Relaxed structures: Fd-3m ZnAl2O4(111) on P63mc GaN(11-20)

2 cells of ZnAl2O4(111) on 2 of GaN(11-20), with [1-10] along [1-100]; the film is strained by +5.0% and −3.3% in the plane and −0.3% along its normal. The learned potential PET-MAD placed the film on the substrate, for up to three pairs of terminations. DFT then relaxed up to 6 Å on each side of the interface, with the rest of the substrate held and the rest of the film rigid, and the same atoms of each slab alone.

The interface (32 Al, 48 Ga, 48 N, 64 O and 16 Zn atoms), relaxed in r2SCAN+rVV10:
208
Lattice="0 5.512 0 -10.3655 0 0 0 0 50.4" pbc="T T F"
N -7.115 0.934 6.767
N -1.933 0.934 6.767
N -9.708 4.575 6.768
N -4.525 4.575 6.768
Ga -5.309 0.725 6.995
Ga -0.126 0.725 6.995
Ga -7.901 4.783 6.993
Ga -2.718 4.783 6.993
Ga -7.774 1.857 8.316
Ga -2.591 1.857 8.316
Ga -5.184 3.653 8.315
Ga -0.002 3.653 8.315
N -9.723 1.835 8.354
N -4.54 1.835 8.354
N -7.133 3.675 8.354
N -1.95 3.675 8.354
N -7.143 0.927 9.944
N -1.96 0.927 9.944
N -9.734 4.583 9.943
N -4.551 4.583 9.943
Ga -5.188 0.911 9.971
Ga -0.005 0.911 9.971
Ga -7.779 4.6 9.971
Ga -2.597 4.6 9.971
N -9.727 1.837 11.538
Ga -7.774 1.837 11.538
N -4.544 1.837 11.538
Ga -2.592 1.837 11.538
N -7.135 3.675 11.538
Ga -5.183 3.675 11.538
N -1.953 3.675 11.538
Ga 0 3.675 11.538
N -7.135 0.919 13.129
Ga -5.183 0.919 13.129
N -1.953 0.919 13.129
Ga 0 0.919 13.129
N -9.727 4.593 13.129
Ga -7.774 4.593 13.129
N -4.544 4.593 13.129
Ga -2.592 4.593 13.129
N -9.727 1.837 14.72
Ga -7.774 1.837 14.72
N -4.544 1.837 14.72
Ga -2.592 1.837 14.72
N -7.135 3.675 14.72
Ga -5.183 3.675 14.72
N -1.953 3.675 14.72
Ga 0 3.675 14.72
N -7.135 0.919 16.312
Ga -5.183 0.919 16.312
N -1.953 0.919 16.312
Ga 0 0.919 16.312
N -9.727 4.593 16.312
Ga -7.774 4.593 16.312
N -4.544 4.593 16.312
Ga -2.592 4.593 16.312
N -9.727 1.837 17.903
Ga -7.774 1.837 17.903
N -4.544 1.837 17.903
Ga -2.592 1.837 17.903
N -7.135 3.675 17.903
Ga -5.183 3.675 17.903
N -1.953 3.675 17.903
Ga 0 3.675 17.903
N -7.121 0.916 19.465
Ga -5.162 0.928 19.507
N -1.968 0.912 19.53
Ga -0.025 0.906 19.458
N -9.715 4.6 19.46
Ga -7.755 4.6 19.473
N -4.556 4.591 19.53
Ga -2.613 4.579 19.516
N -9.747 1.818 21.038
Ga -7.776 1.853 21.003
Ga -0.029 3.648 20.974
N -7.125 3.675 21.034
N -4.528 1.857 21.087
N -1.968 3.668 21.117
Ga -2.596 1.817 21.17
Ga -5.168 3.696 21.18
Ga -0.082 0.829 22.572
N -7.075 0.911 22.562
N -9.687 4.586 22.552
Ga -7.722 4.629 22.625
Ga -5.121 0.965 22.703
N -2.002 0.876 22.845
Ga -2.631 4.549 22.787
N -4.554 4.621 22.831
Ga -0.049 3.432 23.806
Ga -7.698 2.064 23.896
N -9.577 1.772 24.004
N -1.834 3.478 24.197
N -7.134 3.754 24.159
N -4.693 1.937 24.286
Ga -2.811 1.816 24.583
Ga -5.288 3.8 24.584
Al -9.691 1.263 25.709
Zn -5.916 1.145 25.786
Zn -1.267 4.026 26.059
O -5.309 4.955 26.252
O -8.123 1.199 26.508
O -2.707 1.216 26.496
O -0.108 5.466 26.545
O -0.11 2.514 26.674
O -2.989 3.908 26.682
O -7.974 3.931 26.793
O -5.372 2.521 26.872
Al -6.266 3.897 27.602
Al -3.618 5.288 27.584
Al -1.054 1.234 27.718
Al -3.712 2.602 27.655
Al -8.694 5.3 27.724
Al -8.732 2.618 27.773
O -9.646 1.185 28.606
O -4.558 4.029 28.623
O -4.177 1.158 28.739
O -1.962 5.475 28.703
O -1.994 2.443 28.757
O -7.192 2.693 28.842
O -7.119 5.219 28.753
O -9.416 3.982 28.864
Zn -6.061 1.214 29.38
Zn -0.941 3.96 29.404
Al -2.691 1.195 29.983
Al -7.844 3.971 30.021
Zn -9.619 1.212 30.588
Zn -4.45 3.973 30.563
O -1.132 1.204 31.196
O -3.402 2.453 31.225
O -8.576 2.723 31.223
O -6.315 3.961 31.196
O -8.585 5.209 31.225
O -3.394 5.479 31.223
O -6.071 1.205 31.343
O -0.888 3.961 31.343
Al -4.366 1.206 32.308
Al -6.956 2.586 32.307
Al -1.776 2.586 32.308
Al -9.548 3.962 32.308
Al -6.958 5.342 32.308
Al -1.773 5.342 32.307
O -2.661 1.209 33.272
O -7.844 3.965 33.272
O -7.599 1.212 33.419
O -5.339 2.448 33.393
O -0.149 2.717 33.391
O -2.416 3.968 33.419
O -0.156 5.204 33.393
O -5.332 5.473 33.391
Zn -9.484 1.205 34.037
Zn -4.301 3.961 34.037
Al -6.093 1.207 34.628
Al -0.911 3.963 34.628
Zn -2.703 1.21 35.219
Zn -7.886 3.966 35.219
O -4.587 1.204 35.837
O -9.77 3.961 35.837
O -6.857 2.453 35.866
O -1.666 2.723 35.864
O -1.675 5.209 35.866
O -6.849 5.479 35.864
O -9.526 1.205 35.984
O -4.343 3.961 35.984
Al -7.821 1.206 36.949
Al -5.231 2.586 36.949
Al -0.045 2.586 36.948
Al -2.638 3.962 36.949
Al -5.228 5.342 36.948
Al -0.048 5.342 36.949
O -6.116 1.209 37.913
O -0.933 3.965 37.913
O -8.794 2.448 38.034
O -3.604 2.717 38.032
O -3.611 5.204 38.034
O -8.787 5.473 38.032
O -0.689 1.212 38.06
O -5.871 3.968 38.06
Zn -7.732 3.96 38.716
Zn -2.588 1.204 38.753
Al -9.539 1.205 39.247
Al -4.292 3.961 39.305
Zn -6.041 1.204 39.826
Zn -0.946 3.961 39.882
O -7.923 1.204 40.433
O -10.175 2.479 40.477
O -5.073 2.706 40.477
O -2.789 3.96 40.46
O -5.071 5.216 40.48
O -10.175 5.443 40.475
O -2.465 1.203 40.655
O -7.7 3.961 40.736
Al -8.632 2.528 41.524
Al -8.632 5.394 41.524
Al -5.806 3.96 41.58
Al -0.776 1.203 41.707
Al -3.253 2.591 41.753
Al -3.255 5.33 41.752
O -9.383 1.204 42.522
O -4.241 3.96 42.542
O -1.637 2.501 42.606
O -1.636 5.414 42.603
O -3.955 1.205 42.682
O -6.87 2.669 42.798
O -9.16 3.959 42.834
O -6.869 5.25 42.803
Zn -5.697 1.204 42.968
Zn -0.696 3.957 43.092
Al -7.628 3.958 43.632

The strained slab of Fd-3m ZnAl2O4(111) alone (32 Al, 64 O and 16 Zn atoms), relaxed in r2SCAN+rVV10:
112
Lattice="0 5.512 0 -10.3655 0 0 0 0 32" pbc="T T F"
Al -9.73 1.208 7.086
Zn -6.274 1.207 7.529
Zn -1.337 3.965 7.643
O -8.186 1.208 7.789
O -0.157 2.516 7.769
O -0.153 5.408 7.768
O -3.067 3.963 7.945
O -5.368 2.667 8.031
O -5.369 5.259 8.032
O -2.769 1.207 8.07
O -7.987 3.963 8.101
Al -3.745 2.579 8.891
Al -6.218 3.963 8.943
Al -3.745 5.347 8.891
Al -1.218 1.209 9.045
Al -8.716 2.645 9.123
Al -8.717 5.28 9.122
O -9.681 1.207 9.852
O -4.546 3.963 9.98
O -1.942 2.463 10.134
O -1.941 5.464 10.131
O -4.212 1.207 10.159
O -7.193 2.689 10.156
O -9.444 3.963 10.186
O -7.194 5.237 10.157
Zn -6.051 1.207 10.772
Zn -0.971 3.964 10.811
Al -2.718 1.207 11.337
Al -7.831 3.963 11.4
Zn -9.648 1.208 11.934
Zn -4.429 3.964 11.898
O -1.139 1.202 12.568
O -3.409 2.45 12.597
O -8.583 2.72 12.595
O -6.322 3.958 12.568
O -8.592 5.206 12.597
O -3.401 5.476 12.595
O -6.078 1.202 12.715
O -0.895 3.958 12.715
Al -4.372 1.204 13.68
Al -6.963 2.583 13.679
Al -1.782 2.583 13.68
Al -9.555 3.96 13.68
Al -6.965 5.339 13.68
Al -1.78 5.339 13.679
O -2.668 1.206 14.644
O -7.851 3.962 14.644
O -7.606 1.209 14.791
O -5.346 2.445 14.765
O -0.156 2.715 14.763
O -2.423 3.965 14.791
O -0.163 5.201 14.765
O -5.339 5.471 14.763
Zn -9.491 1.202 15.408
Zn -4.308 3.958 15.408
Al -6.1 1.205 16
Al -0.917 3.961 16
Zn -2.71 1.207 16.591
Zn -7.893 3.963 16.591
O -4.594 1.202 17.209
O -6.864 2.45 17.238
O -1.673 2.72 17.236
O -9.777 3.958 17.209
O -1.681 5.206 17.238
O -6.856 5.476 17.236
O -9.533 1.202 17.356
O -4.35 3.958 17.356
Al -7.827 1.204 18.321
Al -5.237 2.583 18.32
Al -0.052 2.583 18.32
Al -2.645 3.96 18.321
Al -5.235 5.339 18.32
Al -0.055 5.339 18.32
O -6.123 1.206 19.285
O -0.94 3.962 19.285
O -0.696 1.209 19.432
O -8.801 2.445 19.405
O -3.611 2.715 19.404
O -5.878 3.965 19.432
O -3.618 5.201 19.405
O -8.794 5.471 19.404
Zn -2.594 1.201 20.125
Zn -7.739 3.957 20.088
Al -9.546 1.203 20.619
Al -4.298 3.958 20.677
Zn -6.048 1.201 21.198
Zn -0.953 3.958 21.253
O -7.93 1.201 21.805
O -10.181 2.477 21.849
O -5.08 2.703 21.849
O -2.796 3.957 21.832
O -10.181 5.44 21.847
O -5.077 5.213 21.852
O -2.472 1.201 22.027
O -7.707 3.958 22.108
Al -8.639 2.525 22.896
Al -8.639 5.391 22.896
Al -5.812 3.957 22.952
Al -0.783 1.2 23.079
Al -3.26 2.588 23.125
Al -3.261 5.327 23.124
O -9.39 1.201 23.893
O -4.248 3.957 23.913
O -1.644 2.498 23.977
O -1.643 5.411 23.974
O -3.962 1.202 24.054
O -6.877 2.666 24.17
O -9.167 3.957 24.206
O -6.876 5.247 24.175
Zn -5.704 1.202 24.34
Zn -0.703 3.955 24.464
Al -7.635 3.955 25.004
